Relaxed surfaces of BaZnSi3P4 (P21/m)

Miller indices refer to the conventional cell with roughly a = 6.2 Å, b = 7.2 Å, c = 9.7 Å, beta = 103.2°. A slab's termination, or an adsorbate's site, needn't be the most stable one. Unless it was free, the lattice is the bulk crystal's, which may come from another functional.

A (001) slab (4 Ba, 16 P, 12 Si and 4 Zn atoms), relaxed in r2SCAN+rVV10:
36
Lattice="6.284 0 0 0 7.2482 0 0 0 34.0756" pbc="T T F"
Ba 6.267 1.812 8.273
P 1.865 5.436 10.226
P 5.141 0.006 10.34
P 5.141 3.618 10.34
P 2.072 1.812 10.462
Si 4.203 1.812 11.318
Si 0.919 3.668 11.264
Zn 3.972 5.436 11.257
Si 0.919 7.204 11.264
Zn 4.105 1.812 13.638
Si 3.984 5.436 13.598
Si 0.958 3.626 13.653
Si 0.958 7.246 13.653
P 6.091 5.436 14.507
P 0.01 1.812 14.602
P 2.995 3.673 14.611
P 2.995 7.199 14.611
Ba 4.171 1.812 17.027
Ba 1.762 5.436 17.049
P 2.938 0.049 19.465
P 2.938 3.575 19.465
P 5.923 5.436 19.473
P 6.126 1.812 19.568
Si 4.974 0.002 20.422
Si 4.974 3.622 20.422
Zn 1.828 5.436 20.438
Si 1.949 1.812 20.477
Si 5.013 0.044 22.812
Zn 1.961 1.812 22.819
Si 5.013 3.58 22.812
Si 1.73 5.436 22.757
P 3.861 5.436 23.614
P 0.792 3.631 23.736
P 0.792 7.242 23.736
P 4.068 1.812 23.849
Ba 5.95 5.436 25.803

A (10-1) slab (4 Ba, 16 P, 12 Si and 4 Zn atoms), relaxed in r2SCAN+rVV10 with the first 14 atoms held:
36
Lattice="7.2482 0 0 0 9.989 0 0 0 26.398" pbc="T T F"
P 3.666 4.101 11.33
P 7.207 4.101 11.33
Ba 1.812 6.742 11.415
P 5.436 9.656 12.061
P 1.812 9.831 12.204
Si 5.436 3.58 12.647
Zn 1.812 3.646 12.76
Zn 5.436 1.478 13.638
Si 1.812 1.544 13.751
P 5.436 5.281 14.194
P 1.812 5.456 14.337
Ba 5.436 8.371 14.983
P 0.041 1.023 15.068
P 3.583 1.023 15.068
Si 1.812 9.832 7.824
P 1.812 2.234 8.532
P 5.436 2.365 8.489
Zn 5.436 9.962 8.485
Ba 5.436 5.721 9.133
P 0.123 8.79 9.085
P 3.501 8.79 9.085
Si 0 2.321 9.906
Si 3.625 2.321 9.906
Si 0.005 0.177 10.851
Si 3.619 0.177 10.851
Si 3.629 4.947 15.547
Si 7.244 4.947 15.547
Si 0 2.803 16.492
Si 3.624 2.803 16.492
P 3.747 6.322 17.313
P 7.125 6.322 17.313
Ba 1.812 9.391 17.265
P 1.812 2.758 17.909
P 5.436 2.889 17.866
Zn 1.812 5.151 17.913
Si 5.436 5.281 18.574

A (100) slab (4 Ba, 16 P, 12 Si and 4 Zn atoms), relaxed in r2SCAN+rVV10:
36
Lattice="7.2482 0 0 0 9.3855 0 0 0 27.6437" pbc="T T F"
Si 5.436 9.08 7.964
P 3.674 7.603 8.311
P 7.198 7.603 8.311
Ba 1.812 5.048 8.607
Zn 1.812 8.958 8.558
P 5.436 1.148 9.932
P 1.812 1.394 10.074
Si 3.648 7.502 10.548
Si 7.224 7.502 10.548
Si 0.016 0.406 11.113
Si 3.609 0.406 11.113
P 5.436 6.323 11.205
P 1.812 6.318 11.37
Ba 5.436 3.426 12.452
P 0.002 0.941 13.299
P 3.622 0.941 13.299
Zn 5.436 6.819 13.537
Si 1.812 6.671 13.654
Si 5.436 9.138 13.989
Zn 1.812 8.99 14.106
P 3.626 5.482 14.345
P 7.246 5.482 14.345
Ba 1.812 2.998 15.191
P 5.436 0.105 16.274
P 1.812 0.101 16.439
Si 3.64 6.017 16.53
Si 7.233 6.017 16.53
Si 0.024 8.308 17.096
Si 3.6 8.308 17.096
P 5.436 5.03 17.57
P 1.812 5.276 17.711
Ba 5.436 1.376 19.037
Zn 5.436 6.851 19.086
P 0.05 8.206 19.333
P 3.574 8.206 19.333
Si 1.812 6.73 19.68

A (001) slab (4 Ba, 16 P, 12 Si and 4 Zn atoms), relaxed in r2SCAN+rVV10:
36
Lattice="6.284 0 0 0 7.2482 0 0 0 34.0092" pbc="T T F"
Ba 4.199 5.436 8.208
P 2.014 1.812 10.206
P 1.855 5.436 10.225
P 5.131 0.072 10.322
P 5.131 3.552 10.322
Si 0.923 0.029 11.168
Si 0.923 3.595 11.168
Si 4.054 1.812 11.257
Zn 4.038 5.436 11.339
Si 0.958 0.003 13.573
Zn 4.055 1.812 13.575
Si 0.958 3.621 13.573
Si 3.954 5.436 13.637
P 6.101 5.436 14.436
P 6.259 1.812 14.497
P 2.962 3.66 14.608
P 2.962 7.212 14.608
Ba 4.203 1.812 16.98
Ba 1.729 5.436 17.029
P 2.971 0.036 19.402
P 2.971 3.588 19.402
P 5.958 5.436 19.512
P 6.116 1.812 19.573
Si 1.979 1.812 20.372
Si 4.975 3.627 20.436
Zn 1.878 5.436 20.435
Si 4.975 7.245 20.436
Zn 1.895 1.812 22.67
Si 5.01 3.653 22.841
Si 1.878 5.436 22.752
Si 5.01 7.219 22.841
P 0.802 3.696 23.687
P 0.802 7.176 23.687
P 4.077 1.812 23.784
P 3.919 5.436 23.803
Ba 1.734 1.812 25.801

A (10-1) slab (6 Ba, 24 P, 18 Si and 6 Zn atoms), relaxed in r2SCAN+rVV10 with the first 24 atoms held:
54
Lattice="7.2482 0 0 0 9.989 0 0 0 32.136" pbc="T T F"
P 1.812 9.831 12.204
Si 5.436 3.58 12.647
Zn 1.812 3.646 12.76
Zn 5.436 1.478 13.638
Si 1.812 1.544 13.751
P 5.436 5.281 14.194
P 1.812 5.456 14.337
Ba 5.436 8.371 14.983
P 0.041 1.023 15.068
P 3.583 1.023 15.068
Si 3.625 4.945 15.598
Si 7.247 4.945 15.598
Si 0.001 2.741 16.538
Si 3.623 2.741 16.538
P 3.666 6.663 17.068
P 7.207 6.663 17.068
Ba 1.812 9.303 17.153
P 5.436 2.229 17.799
P 1.812 2.404 17.942
Si 5.436 6.141 18.385
Zn 1.812 6.208 18.498
Zn 5.436 4.039 19.376
Si 1.812 4.106 19.489
P 5.436 7.843 19.932
Si 1.812 9.787 7.855
P 5.436 2.335 8.488
Zn 5.436 9.942 8.487
P 1.812 2.174 8.557
Ba 5.436 5.683 9.116
P 0.108 8.763 9.109
P 3.516 8.763 9.109
Si 3.634 2.287 9.918
Si 7.238 2.287 9.918
Si 3.646 0.146 10.886
Si 7.226 0.146 10.886
P 3.655 4.1 11.292
P 7.218 4.1 11.292
Ba 1.812 6.825 11.347
P 5.436 9.574 12.136
P 1.812 8.1 20.001
Ba 5.436 0.86 20.789
P 0.031 3.585 20.844
P 3.593 3.585 20.844
Si 0.022 7.54 21.25
Si 3.602 7.54 21.25
Si 0.01 5.398 22.218
Si 3.614 5.398 22.218
Ba 1.812 2.002 23.02
P 3.732 8.911 23.027
P 7.14 8.911 23.027
P 1.812 5.35 23.648
P 5.436 5.512 23.579
Zn 1.812 7.733 23.649
Si 5.436 7.887 24.281
